Relaxed crystal structures

Hf5O2 (C2/c), relaxed in r2SCAN+rVV10:
{"group": "C2/c", "cell": {"a": 13.973, "b": 5.6, "c": 5.988, "beta": 104.71}, "sites": [["Hf", "4e", 0, 0.0911, 0.25], ["Hf", "8f", 0.1019, 0.4163, 0.9496], ["Hf", "8f", 0.1993, 0.0848, 0.6544], ["O", "8f", 0.1514, 0.2466, 0.3008]]}

Hf3ZnO (Cmcm), relaxed in r2SCAN+rVV10:
{"group": "Cmcm", "cell": {"a": 3.341, "b": 11.017, "c": 8.7}, "sites": [["Hf", "4c", 0, 0.0515, 0.25], ["Hf", "8f", 0, 0.3671, 0.0459], ["Zn", "4c", 0, 0.7491, 0.25], ["O", "4a", 0, 0, 0]]}

Hf3CuO (Cmcm), relaxed in r2SCAN+rVV10:
{"group": "Cmcm", "cell": {"a": 3.326, "b": 10.839, "c": 8.651}, "sites": [["Hf", "4c", 0, 0.0584, 0.25], ["Hf", "8f", 0, 0.3661, 0.0535], ["Cu", "4c", 0, 0.7513, 0.25], ["O", "4a", 0, 0, 0]]}

Hf3ZrO (Cm), relaxed in r2SCAN+rVV10:
{"group": "Cm", "cell": {"a": 10.223, "b": 6.423, "c": 5.605, "beta": 89.98}, "sites": [["Hf", "2a", 0, 0, 0], ["Hf", "2a", 0.2466, 0, 0.666], ["Hf", "4b", 0.2481, 0.2493, 0.1671], ["Hf", "4b", 0.4972, 0.25, 0.4885], ["Zr", "2a", 0.4956, 0, 0.9979], ["Zr", "2a", 0.7486, 0, 0.6748], ["O", "2a", 0.118, 0, 0.337], ["O", "2a", 0.3761, 0, 0.3391]]}

Hf4C3O (Cmmm), relaxed in r2SCAN+rVV10:
{"group": "Cmmm", "cell": {"a": 6.532, "b": 9.195, "c": 3.255}, "sites": [["Hf", "4g", 0.2621, 0, 0], ["Hf", "4j", 0, 0.2537, 0.5], ["C", "2c", 0.5, 0, 0.5], ["C", "4e", 0.25, 0.25, 0], ["O", "2d", 0, 0, 0.5]]}

Hf2ZrO (Cc), relaxed in r2SCAN+rVV10:
{"group": "Cc", "cell": {"a": 9.653, "b": 5.596, "c": 6.051, "beta": 122.3}, "sites": [["Hf", "4a", 0, 0.0804, 0], ["Hf", "4a", 0.1705, 0.4097, 0.5005], ["Zr", "4a", 0.3393, 0.0823, 0.0016], ["O", "4a", 0.4214, 0.2531, 0.7506]]}

Hf4O (Cmce), relaxed in r2SCAN+rVV10:
{"group": "Cmce", "cell": {"a": 6.411, "b": 11.139, "c": 5.059}, "sites": [["Hf", "8e", 0.25, 0.0808, 0.25], ["Hf", "8f", 0, 0.1674, 0.7453], ["O", "4a", 0, 0, 0]]}

Hf3O (R-3c), relaxed in r2SCAN+rVV10:
{"group": "R-3c", "cell": {"a": 5.554, "c": 15.246}, "sites": [["Hf", "18e", 0.3377, 0, 0.25], ["O", "6b", 0, 0, 0]]}

Hf6ON2 (P-31m), relaxed in r2SCAN+rVV10:
{"group": "P-31m", "cell": {"a": 5.559, "c": 5.095}, "sites": [["Hf", "6k", 0.3361, 0, 0.2532], ["O", "1a", 0, 0, 0], ["N", "2d", "1/3", "2/3", 0.5]]}

Hf2O (P-31m), relaxed in r2SCAN+rVV10:
{"group": "P-31m", "cell": {"a": 5.548, "c": 5.104}, "sites": [["Hf", "6k", 0.334, 0, 0.2435], ["O", "1a", 0, 0, 0], ["O", "2d", "1/3", "2/3", 0.5]]}

Hf6CO (P-31c), relaxed in r2SCAN+rVV10:
{"group": "P-31c", "cell": {"a": 5.576, "c": 10.406}, "sites": [["Hf", "12i", 0.0088, 0.3309, 0.1238], ["C", "2b", 0, 0, 0], ["O", "2c", "1/3", "2/3", 0.25]]}

Hf9Re4O3 (P63/mmc), relaxed in r2SCAN+rVV10:
{"group": "P6_3/mmc", "cell": {"a": 8.4, "c": 8.48}, "sites": [["Hf", "6h", 0.4519, 0.9038, 0.25], ["Hf", "12k", 0.202, 0.404, 0.5619], ["Re", "2a", 0, 0, 0], ["Re", "6h", 0.1096, 0.2192, 0.25], ["O", "6g", 0.5, 0, 0]]}

Hf3N (R-3c), relaxed in r2SCAN+rVV10:
{"group": "R-3c", "cell": {"a": 5.544, "c": 15.489}, "sites": [["Hf", "18e", 0.3444, 0, 0.25], ["N", "6b", 0, 0, 0]]}
